Relaxed point defects in Na2Cu4S3 (C2/m)

Each is one defect in a periodic cell, named by the atoms that it adds and removes. Nearby atoms may have rearranged, and its site needn't be the most stable one. Unless it was free, the lattice is the bulk crystal's, which may come from another functional.

One Cu vacancy (Cu39Na20S30), relaxed in r2SCAN:
89
Lattice="-3.1632 0 9.6947 7.9796 -9.494 0.0207 7.9796 9.494 0.0207" pbc="T T T"
Cu 1.424 0 0.048
Cu 9.388 -5.688 0.089
Cu 9.393 -1.911 0.144
Cu 9.393 1.911 0.144
Cu 9.388 5.688 0.089
S 2.264 -1.893 1.076
S 2.264 1.893 1.076
S 10.245 -3.83 1.162
S 10.206 0 1.171
S 10.245 3.83 1.162
Cu 7.967 -7.598 1.3
Cu 7.949 -3.784 1.302
Cu 7.949 3.784 1.302
Cu 7.967 7.598 1.3
Cu 7.906 0 1.352
Na 4.504 -3.81 1.497
Na 4.573 0 1.505
Na 4.504 3.81 1.497
Na 12.422 -1.895 1.571
Na 12.422 1.895 1.571
S 6.818 -5.721 2.227
S 6.839 -1.928 2.157
S 6.839 1.928 2.157
S 6.818 5.721 2.227
S 14.801 0 2.264
Na 9.605 -5.688 3.338
Na 1.686 0 3.305
Na 9.605 5.688 3.338
Na 9.485 -1.838 3.392
Na 9.485 1.838 3.392
Cu 7.044 -7.608 3.727
Cu 7.025 -3.832 3.713
Cu 7.025 3.832 3.713
Cu 7.044 7.608 3.727
Cu 5.282 -1.98 3.834
Cu 5.282 1.98 3.834
Cu 5.293 -5.733 4.007
Cu 13.27 0 4.038
Cu 5.293 5.733 4.007
S 4.173 -3.82 4.412
S 12.103 -1.885 4.449
S 4.27 0 4.355
S 12.103 1.885 4.449
S 4.173 3.82 4.412
Cu 6.398 0 4.854
S 8.617 -3.82 5.312
S 0.693 -1.883 5.273
S 0.693 1.883 5.273
S 8.617 3.82 5.312
S 8.522 0 5.364
Cu 7.504 -5.737 5.714
Cu -0.477 0 5.687
Cu 7.504 5.737 5.714
Cu 7.509 -1.977 5.889
Cu 7.509 1.977 5.889
Cu 5.748 -7.609 5.999
Cu 5.771 -3.834 6.005
Cu 5.771 3.834 6.005
Cu 5.748 7.609 5.999
Na 3.31 -1.835 6.329
Na 3.31 1.835 6.329
Na 3.187 -5.689 6.383
Na 11.106 0 6.417
Na 3.187 5.689 6.383
S 5.978 -5.722 7.495
S -2.008 0 7.46
S 5.978 5.722 7.495
S 5.955 -1.928 7.566
S 5.955 1.928 7.566
Na 8.291 -3.81 8.229
Na 0.374 -1.896 8.151
Na 8.223 0 8.215
Na 0.374 1.896 8.151
Na 8.291 3.81 8.229
Cu 4.827 -7.597 8.424
Cu 4.845 -3.786 8.417
Cu 4.89 0 8.373
Cu 4.845 3.786 8.417
Cu 4.827 7.597 8.424
S 2.549 -3.83 8.561
S 10.53 -1.892 8.647
S 2.589 0 8.553
S 10.53 1.892 8.647
S 2.549 3.83 8.561
Cu 3.406 -5.689 9.633
Cu 3.404 -1.911 9.578
Cu 3.404 1.911 9.578
Cu 3.406 5.689 9.633
Cu 11.371 0 9.675
